Relaxed structures from a DFT study of a free-standing (111) film of 3 cation layers cut from polar orthorhombic (Pca21) Hf0.5Zr0.5O2; polar axis c, Hf and Zr in alternate planes, with 1 × (F⁻ added on the positive face and O replaced by F on the negative face) per 45 Å² cell

They can include metastable forms, forms that only their symmetry keeps from distorting, and reference structures, such as a clean host or a free molecule. Many lattices were held, and may come from another functional. Learned potentials proposed many of the starting structures, and made any amorphous part.

A film (2 F, 6 Hf, 23 O and 6 Zr atoms), relaxed in r2SCAN+rVV10:
37
Lattice="7.1419 0 0 3.5415 6.3552 0 0 0 22.6" pbc="T T F"
F 6.074 4.607 6.994
O 0.834 0.244 7.594
O 8.734 5.773 7.622
O 3.65 2.568 7.782
Zr 3.51 4.928 8.286
Hf 5.216 1.329 8.518
Zr 1.823 1.709 8.505
O 6.892 2.552 8.481
Hf 7.18 4.648 8.612
O 3.366 0.304 9.17
O 9.036 3.757 9.298
O 5.088 4.618 9.506
O 6.382 0.052 9.765
O 4.656 2.038 10.434
O 1.596 1.456 10.553
O 7.223 4.641 10.836
Zr 3.475 0.463 11.292
Zr 5.341 3.703 11.38
Hf 8.787 3.398 11.5
Hf 7.158 0.27 11.586
O 3.33 4.511 11.653
O 6.954 2.297 12.115
O 5.417 5.804 12.256
O 5.178 0.158 12.385
O 2.906 2.053 12.642
O 8.144 4.098 13.426
O 5.155 3.504 13.468
O 7.247 0.335 13.842
Zr 7.024 2.45 14.317
Hf 5.144 5.335 14.313
Zr 8.873 5.81 14.324
Hf 3.445 2.334 14.543
O 3.304 0.076 14.602
O 3.325 4.457 15.046
O 5.296 1.496 15.106
O 1.588 2.156 15.277
F 6.318 4.067 15.606

A film (2 F, 6 Hf, 23 O and 6 Zr atoms), relaxed in r2SCAN+rVV10:
37
Lattice="7.1419 0 0 3.5415 6.3552 0 0 0 22.6" pbc="T T F"
F 8.362 3.378 7.024
O 0.963 0.128 7.512
O 8.727 5.84 7.614
O 3.669 2.598 7.794
Zr 3.449 4.93 8.294
Zr 1.761 1.758 8.355
Hf 5.135 1.351 8.546
O 6.788 2.544 8.616
Hf 7.317 4.577 8.652
O 3.353 0.263 9.129
O 5.156 4.543 9.343
O 9.071 3.788 9.406
O 6.412 0.038 9.728
O 1.586 1.462 10.483
O 4.599 2.032 10.453
O 7.231 4.643 10.798
Zr 3.438 0.458 11.242
Zr 5.346 3.708 11.317
Hf 8.805 3.373 11.502
Hf 7.158 0.284 11.553
O 3.356 4.507 11.615
O 6.943 2.301 12.078
O 5.408 5.794 12.205
O 5.167 0.144 12.34
O 2.865 2.035 12.63
O 5.149 3.49 13.415
O 8.124 4.095 13.405
O 7.244 0.335 13.804
Zr 7.01 2.445 14.289
Hf 5.129 5.315 14.269
Zr 8.857 5.815 14.276
Hf 3.426 2.325 14.521
O 3.286 0.066 14.565
O 3.315 4.449 14.998
O 5.281 1.49 15.075
O 1.572 2.159 15.259
F 6.283 4.056 15.576
